Relaxed structures from a DFT study of gaseous 4-NCC6H4NH2; name: 4-aminobenzonitrile

They can include metastable forms and fragments. An ion may have rearranged or come apart. Learned potentials proposed many of the starting structures.

The neutral form of the molecule with SMILES Nc1ccc(C#N)cc1 (7 C, 6 H and 2 N atoms, singlet), relaxed in ωB97X-D3(BJ):
15
pbc="F F F"
N -2.599 -0.323 -0.238
C -1.232 -0.15 -0.107
C -0.601 0.99 -0.638
C 0.776 1.142 -0.546
C 1.56 0.16 0.079
C 2.99 0.32 0.178
N 4.133 0.448 0.258
C 0.934 -0.979 0.61
C -0.442 -1.133 0.518
H -3.151 0.496 -0.43
H -3.041 -0.986 0.377
H -1.202 1.76 -1.13
H 1.256 2.031 -0.961
H 1.538 -1.748 1.098
H -0.92 -2.027 0.93

The cation of the molecule with SMILES Nc1ccc(C#N)cc1 (7 C, 6 H and 2 N atoms, charge +1, doublet), relaxed in ωB97X-D3(BJ):
15
pbc="F F F"
N -2.549 -0.256 -0.129
C -1.234 -0.124 -0.063
C -0.598 1.045 -0.616
C 0.763 1.174 -0.543
C 1.543 0.154 0.077
C 2.964 0.298 0.152
N 4.111 0.414 0.213
C 0.922 -1.006 0.627
C -0.437 -1.149 0.561
H -3.131 0.451 -0.564
H -3.02 -1.068 0.252
H -1.21 1.817 -1.088
H 1.262 2.054 -0.955
H 1.542 -1.773 1.097
H -0.929 -2.033 0.978

The anion of the molecule with SMILES Nc1ccc(C#N)cc1 (7 C, 6 H and 2 N atoms, charge -1, doublet), relaxed in ωB97X-D3(BJ):
15
pbc="F F F"
N -2.675 -0.43 -0.078
C -1.244 -0.217 -0.028
C -0.632 1.001 -0.466
C 0.731 1.187 -0.413
C 1.609 0.154 0.09
C 3.001 0.338 0.146
N 4.162 0.492 0.193
C 0.979 -1.079 0.531
C -0.39 -1.237 0.466
H -3.027 -0.348 -1.027
H -3.17 0.263 0.475
H -1.27 1.806 -0.853
H 1.167 2.132 -0.756
H 1.607 -1.888 0.919
H -0.85 -2.173 0.803

The neutral form of the molecule with SMILES N#Cc1ccc([NH])cc1 (7 C, 5 H and 2 N atoms, doublet), relaxed in ωB97X-D3(BJ):
14
pbc="F F F"
N 3.839 -0.765 -0.278
C 2.714 -0.523 -0.203
C 1.309 -0.223 -0.11
C 0.829 1.04 -0.528
C -0.516 1.329 -0.438
C -1.449 0.363 0.076
N -2.732 0.705 0.136
C -0.929 -0.912 0.493
C 0.417 -1.194 0.401
H 1.533 1.778 -0.919
H -0.915 2.295 -0.754
H -3.279 -0.071 0.517
H -1.624 -1.659 0.888
H 0.806 -2.164 0.719

The cation of the molecule with SMILES N#Cc1ccc([NH])cc1 (7 C, 5 H and 2 N atoms, charge +1, singlet), relaxed in ωB97X-D3(BJ):
14
pbc="F F F"
N 3.569 -1.056 -1.132
C 2.515 -0.724 -0.804
C 1.203 -0.314 -0.396
C 0.782 1.009 -0.694
C -0.472 1.399 -0.304
C -1.354 0.466 0.405
N -2.513 0.913 0.734
C -0.868 -0.889 0.688
C 0.382 -1.261 0.293
H 1.456 1.686 -1.223
H -0.862 2.403 -0.499
H -3.084 0.217 1.227
H -1.526 -1.586 1.217
H 0.772 -2.263 0.488

The anion of the molecule with SMILES N#Cc1ccc([NH])cc1 (7 C, 5 H and 2 N atoms, charge -1, singlet), relaxed in ωB97X-D3(BJ):
14
pbc="F F F"
N 3.663 -1.144 -0.95
C 2.59 -0.792 -0.677
C 1.275 -0.36 -0.342
C 0.836 0.968 -0.611
C -0.43 1.392 -0.292
C -1.411 0.521 0.34
N -2.61 0.975 0.625
C -0.929 -0.83 0.601
C 0.344 -1.237 0.274
H 1.535 1.665 -1.087
H -0.746 2.417 -0.508
H -3.151 0.226 1.06
H -1.619 -1.537 1.076
H 0.654 -2.265 0.493

The neutral form of the molecule with SMILES N#Cc1cc[c]cc1 (7 C, 4 H and 1 N atoms, doublet), relaxed in ωB97X-D3(BJ):
12
pbc="F F F"
N 3.252 -0.988 0.078
C 2.152 -0.654 0.052
C 0.774 -0.235 0.019
C 0.473 1.12 -0.125
C -0.857 1.533 -0.16
C -1.805 0.549 -0.044
C -1.571 -0.795 0.101
C -0.236 -1.192 0.133
H 1.277 1.843 -0.21
H -1.114 2.58 -0.274
H -2.371 -1.521 0.187
H 0.025 -2.238 0.245

The cation of the molecule with SMILES N#Cc1cc[c]cc1 (7 C, 4 H and 1 N atoms, charge +1, singlet), relaxed in ωB97X-D3(BJ):
12
pbc="F F F"
N 3.247 -0.993 -0.017
C 2.15 -0.658 -0.011
C 0.773 -0.237 -0.004
C 0.47 1.114 -0.199
C -0.872 1.579 -0.201
C -1.582 0.484 0.008
C -1.604 -0.821 0.214
C -0.231 -1.187 0.198
H 1.247 1.855 -0.356
H -1.171 2.609 -0.346
H -2.427 -1.509 0.365
H -0.001 -2.237 0.349

The anion of the molecule with SMILES N#Cc1cc[c]cc1 (7 C, 4 H and 1 N atoms, charge -1, singlet), relaxed in ωB97X-D3(BJ):
12
pbc="F F F"
N 3.276 -0.996 0.082
C 2.171 -0.66 0.054
C 0.801 -0.244 0.02
C 0.469 1.109 -0.119
C -0.868 1.487 -0.149
C -1.967 0.598 -0.051
C -1.554 -0.751 0.088
C -0.233 -1.181 0.125
H 1.267 1.844 -0.201
H -1.062 2.557 -0.257
H -2.316 -1.53 0.175
H 0.017 -2.234 0.233
